Relaxed structures from a DFT study of MoO2Cl adsorbed on Si-terminated tetragonal MoSi2(112)

They can include metastable forms and reference structures, such as a clean host or a free molecule. Learned potentials proposed many of the starting structures, and made any amorphous part.

A slab (ClMo25O2Si60), relaxed in rev-vdW-DF2 with the first 48 atoms held:
88
Lattice="12.8556 0 0 -3.222 9.6417 0 0 0 25" pbc="T T F"
Si 3.178 3.18 6
Si 9.606 3.18 6
Si -0.039 6.394 6
Si 6.389 6.394 6
Si 3.172 9.608 6
Si 9.6 9.608 6
Si 5.609 2.397 6.673
Si 12.036 2.397 6.673
Si 2.392 5.611 6.673
Si 8.82 5.611 6.673
Si -0.825 8.825 6.673
Si 5.603 8.825 6.673
Mo 1.581 1.583 7.321
Mo 8.009 1.583 7.321
Mo 4.793 4.797 7.321
Mo 11.22 4.797 7.321
Mo 1.576 8.011 7.321
Mo 8.004 8.011 7.321
Si 3.982 0.769 7.968
Si 10.41 0.769 7.968
Si 0.765 3.983 7.968
Si 7.193 3.983 7.968
Si 3.977 7.197 7.968
Si 10.404 7.197 7.968
Si 3.196 3.199 8.641
Si 9.624 3.199 8.641
Si -0.02 6.413 8.641
Si 6.407 6.413 8.641
Si 3.191 9.627 8.641
Si 9.619 9.627 8.641
Mo 5.597 2.385 9.289
Mo 12.024 2.385 9.289
Mo 2.38 5.599 9.289
Mo 8.808 5.599 9.289
Mo -0.836 8.813 9.289
Mo 5.591 8.813 9.289
Si 1.57 1.571 9.937
Si 7.997 1.571 9.937
Si 4.781 4.785 9.937
Si 11.209 4.785 9.937
Si 1.564 7.999 9.937
Si 7.992 7.999 9.937
Si 4 0.787 10.609
Si 10.428 0.787 10.609
Si 0.784 4.001 10.609
Si 7.212 4.001 10.609
Si 3.995 7.215 10.609
Si 10.423 7.215 10.609
Mo 3.188 3.187 11.241
Mo 9.623 3.187 11.26
Mo -0.017 6.408 11.289
Mo 6.395 6.398 11.292
Mo 3.182 9.638 11.285
Mo 9.605 9.617 11.266
Si 5.587 2.419 11.848
Si 12.04 2.396 11.844
Si 2.416 5.589 11.846
Si 8.819 5.607 11.849
Si -0.815 8.82 11.847
Si 5.591 8.832 11.847
Si 4.764 4.767 12.639
Si 1.568 1.581 12.708
Si 8.013 1.59 12.734
Si 11.212 4.791 12.735
Si 1.579 8.012 12.739
Si 8.018 8.018 12.685
Mo 7.215 4.023 13.149
Mo 4.02 7.21 13.148
Mo 4.017 0.8 13.164
Mo 10.445 0.817 13.178
Mo 0.806 4.005 13.159
Mo -2.418 7.24 13.18
Si 3.162 3.159 13.859
Si 9.598 3.202 13.867
Si -0.081 6.421 13.886
Si 3.213 9.554 13.886
Si 9.572 9.629 13.868
Si 6.389 6.364 13.96
Si -0.793 2.509 14.322
Si 8.87 5.659 14.326
Si 5.782 8.758 14.312
Si -0.89 9.04 14.315
Si 5.826 2.256 14.38
Si 2.255 5.815 14.377
Mo 4.818 4.817 15.254
O 5.525 3.096 15.799
O 3.088 5.516 15.797
Cl 5.889 5.945 17.034

A slab (ClMo25O2Si60), relaxed in rev-vdW-DF2 with the first 48 atoms held:
88
Lattice="12.8556 0 0 -3.222 9.6417 0 0 0 25" pbc="T T F"
Si 3.178 3.18 6
Si 9.606 3.18 6
Si -0.039 6.394 6
Si 6.389 6.394 6
Si 3.172 9.608 6
Si 9.6 9.608 6
Si 5.609 2.397 6.673
Si 12.036 2.397 6.673
Si 2.392 5.611 6.673
Si 8.82 5.611 6.673
Si -0.825 8.825 6.673
Si 5.603 8.825 6.673
Mo 1.581 1.583 7.321
Mo 8.009 1.583 7.321
Mo 4.793 4.797 7.321
Mo 11.22 4.797 7.321
Mo 1.576 8.011 7.321
Mo 8.004 8.011 7.321
Si 3.982 0.769 7.968
Si 10.41 0.769 7.968
Si 0.765 3.983 7.968
Si 7.193 3.983 7.968
Si 3.977 7.197 7.968
Si 10.404 7.197 7.968
Si 3.196 3.199 8.641
Si 9.624 3.199 8.641
Si -0.02 6.413 8.641
Si 6.407 6.413 8.641
Si 3.191 9.627 8.641
Si 9.619 9.627 8.641
Mo 5.597 2.385 9.289
Mo 12.024 2.385 9.289
Mo 2.38 5.599 9.289
Mo 8.808 5.599 9.289
Mo -0.836 8.813 9.289
Mo 5.591 8.813 9.289
Si 1.57 1.571 9.937
Si 7.997 1.571 9.937
Si 4.781 4.785 9.937
Si 11.209 4.785 9.937
Si 1.564 7.999 9.937
Si 7.992 7.999 9.937
Si 4 0.787 10.609
Si 10.428 0.787 10.609
Si 0.784 4.001 10.609
Si 7.212 4.001 10.609
Si 3.995 7.215 10.609
Si 10.423 7.215 10.609
Mo 9.616 3.187 11.24
Mo 3.196 3.187 11.261
Mo -0.033 6.398 11.292
Mo 6.411 6.408 11.289
Mo 3.178 9.617 11.265
Mo 9.609 9.638 11.286
Si 5.612 2.395 11.844
Si 12.015 2.419 11.847
Si 2.393 5.606 11.849
Si 8.844 5.589 11.847
Si -0.836 8.831 11.848
Si 5.614 8.82 11.847
Si 11.192 4.767 12.639
Si 1.586 1.589 12.734
Si 7.995 1.583 12.707
Si 4.783 4.792 12.734
Si 1.59 8.018 12.685
Si 8.005 8.013 12.741
Mo 0.788 4.022 13.149
Mo -2.408 7.21 13.148
Mo 4.018 0.816 13.178
Mo 10.445 0.802 13.164
Mo 7.233 4.005 13.159
Mo 4.01 7.24 13.179
Si 3.168 3.203 13.868
Si 9.59 3.161 13.859
Si 6.345 6.421 13.885
Si 3.143 9.63 13.868
Si 9.639 9.556 13.886
Si -0.041 6.368 13.958
Si 5.626 2.519 14.322
Si 2.434 5.67 14.325
Si -0.658 8.767 14.313
Si 5.531 9.048 14.314
Si -0.604 2.258 14.38
Si 8.681 5.815 14.377
Mo -1.609 4.818 15.254
O -0.904 3.096 15.8
O 9.518 5.519 15.796
Cl -0.525 5.93 17.035
